Relaxed crystal structures

FeAl6 (Cmcm), relaxed in revTPSS:
{"group": "Cmcm", "cell": {"a": 7.381, "b": 6.42, "c": 8.687}, "sites": [["Fe", "4c", 0, 0.0384, 0.25], ["Al", "8e", 0.1767, 0, 0], ["Al", "8f", 0, 0.3522, 0.0982], ["Al", "8g", 0.1816, 0.7087, 0.25]]}
